Relaxed surfaces of ZnBe3Te4 (Pmn21)

Miller indices refer to the conventional cell with roughly a = 8.1 Å, b = 7.0 Å, c = 6.7 Å. A slab's termination, or an adsorbate's site, needn't be the most stable one. Unless it was free, the lattice is the bulk crystal's, which may come from another functional.

A (100) slab (12 Be, 16 Te and 4 Zn atoms), relaxed in r2SCAN+rVV10 with the first 16 atoms held:
32
Lattice="6.6866 0 0 0 7.0052 0 0 0 28.5336" pbc="T T F"
Be 3.344 1.212 11.181
Te 0.892 1.302 11.181
Zn 6.67 5.849 11.181
Te 4.052 5.874 11.181
Te 4.236 2.386 13.112
Be 0.003 2.348 13.212
Be 3.347 4.657 13.202
Te 0.893 4.619 13.301
Te 0.709 1.131 15.232
Zn 3.327 1.156 15.232
Te 4.235 5.703 15.232
Be 0.001 5.793 15.232
Te 0.893 4.619 17.164
Be 0.003 2.348 17.253
Be 3.347 4.657 17.263
Te 4.236 2.386 17.352
Te 0.619 1.224 7.026
Te 4.212 5.595 7.023
Zn 3.065 0.793 7.589
Be 6.419 6.135 7.633
Te 0.894 4.606 9.034
Be 0.003 2.319 9.118
Be 3.364 4.69 9.118
Te 4.231 2.401 9.247
Te 0.896 1.28 19.27
Be 3.366 1.264 19.349
Te 4.065 5.892 19.272
Zn 0.016 5.789 19.37
Be 6.481 2.745 20.8
Be 3.093 4.333 20.812
Te 4.222 2.331 21.37
Te 0.885 4.68 21.577

A (010) slab (12 Be, 16 Te and 4 Zn atoms), relaxed in r2SCAN+rVV10:
32
Lattice="6.6866 0 0 0 8.1024 0 0 0 26.0084" pbc="T T F"
Te 0.604 4.051 6.954
Te 0.873 0 7.123
Zn 2.999 4.051 7.67
Be 3.089 0 7.782
Be 0.121 2.034 8.266
Be 0.121 6.068 8.266
Te 4.296 1.94 8.381
Te 4.296 6.162 8.381
Te 0.932 2.117 10.594
Te 0.932 5.985 10.594
Be 3.382 2.024 10.686
Be 3.382 6.078 10.686
Te 4.283 4.051 11.719
Zn 0.036 0 11.827
Be 0.056 4.051 11.77
Te 4.101 0 11.884
Te 0.757 4.051 14.124
Be 3.399 0 14.238
Zn 3.379 4.051 14.181
Te 0.94 0 14.29
Be 0.039 2.027 15.323
Be 0.039 6.076 15.323
Te 4.275 1.934 15.414
Te 4.275 6.168 15.414
Te 0.952 2.111 17.628
Te 0.952 5.991 17.628
Be 3.464 2.017 17.742
Be 3.464 6.086 17.742
Be 6.432 4.051 18.227
Zn 6.342 0 18.338
Te 4.216 4.051 18.886
Te 3.947 0 19.055

A (110) slab (12 Be, 16 Te and 4 Zn atoms), relaxed in r2SCAN+rVV10:
32
Lattice="6.6866 0 0 0 10.7109 0 0 0 23.9576" pbc="T T F"
Te 4.008 10.023 7.032
Te 0.921 7.446 7.467
Zn 6.44 9.695 7.671
Be 3.128 8.064 8.007
Te 4.239 3.088 8.36
Be 3.468 0.844 8.865
Te 0.97 0.851 9
Be 6.464 2.905 9.018
Te 4.286 6.769 9.649
Be 0.066 6.888 9.675
Be 3.418 4.507 10.144
Te 0.947 4.646 10.116
Te 4.3 0.109 11.052
Be 0.07 10.697 11.143
Te 0.764 8.375 11.524
Zn 3.389 8.405 11.508
Zn 0.046 3.822 12.45
Te 4.107 3.853 12.434
Be 3.413 1.531 12.815
Te 0.957 1.408 12.905
Te 4.29 7.582 13.842
Be 0.075 7.721 13.814
Be 3.409 5.34 14.283
Te 0.942 5.459 14.309
Be 3.121 9.323 14.94
Te 4.314 0.666 14.957
Be 0.125 0.673 15.092
Te 0.896 9.139 15.598
Be 6.471 4.164 15.951
Zn 3.097 2.533 16.286
Te 4.264 4.782 16.491
Te 0.665 2.205 16.926

A (120) slab (24 Be, 32 Te and 8 Zn atoms), relaxed in r2SCAN+rVV10:
64
Lattice="6.6866 0 0 0 17.6542 0 0 0 26.5028" pbc="T T F"
Te 0.903 15.279 7.088
Te 4.256 0.044 7.287
Te 0.915 4.497 7.705
Be 3.148 15.665 7.673
Be 6.508 17.232 7.848
Te 4.015 7.075 8.087
Be 3.12 4.913 8.416
Te 0.63 11.515 8.51
Zn 6.466 6.596 8.592
Be 0.119 13.867 8.939
Te 4.305 14.04 8.965
Zn 3.038 11.806 9.169
Be 3.402 0.899 9.408
Te 0.936 1.013 9.389
Te 4.275 3.195 9.616
Be 0.058 3.287 9.634
Be 3.392 7.886 10.297
Te 0.935 7.989 10.437
Be 0.056 10.3 10.534
Te 4.28 10.135 10.679
Te 0.942 14.75 11.093
Be 3.398 14.869 11.117
Zn 0.041 17.189 11.381
Te 4.104 17.21 11.381
Te 0.752 4.174 11.84
Zn 3.375 4.173 11.902
Be 0.051 6.516 12.2
Te 4.279 6.613 12.184
Te 0.936 11.22 12.637
Be 3.391 11.127 12.744
Te 4.29 13.413 12.877
Be 0.062 13.462 12.959
Be 3.405 0.474 13.543
Te 0.947 0.523 13.626
Be 0.048 2.809 13.759
Te 4.279 2.715 13.866
Te 0.935 7.323 14.319
Be 3.394 7.42 14.302
Zn 0.032 9.763 14.6
Te 4.095 9.762 14.663
Te 0.761 14.38 15.122
Zn 3.385 14.4 15.122
Be 0.054 16.721 15.386
Te 4.286 16.84 15.41
Te 0.937 3.801 15.824
Be 3.4 3.636 15.969
Te 4.279 5.947 16.066
Be 0.048 6.05 16.206
Be 3.401 10.648 16.869
Te 0.932 10.74 16.887
Te 4.279 12.923 17.114
Be 0.059 13.037 17.094
Zn 6.382 2.13 17.333
Te 0.962 17.55 17.538
Be 3.462 0.069 17.564
Zn 3.123 7.339 17.911
Te 3.973 2.421 17.992
Be 6.464 9.023 18.087
Te 0.672 6.861 18.416
Be 3.165 14.357 18.655
Te 4.258 9.439 18.798
Be 6.492 15.925 18.83
Te 0.912 13.891 19.216
Te 4.247 16.31 19.415
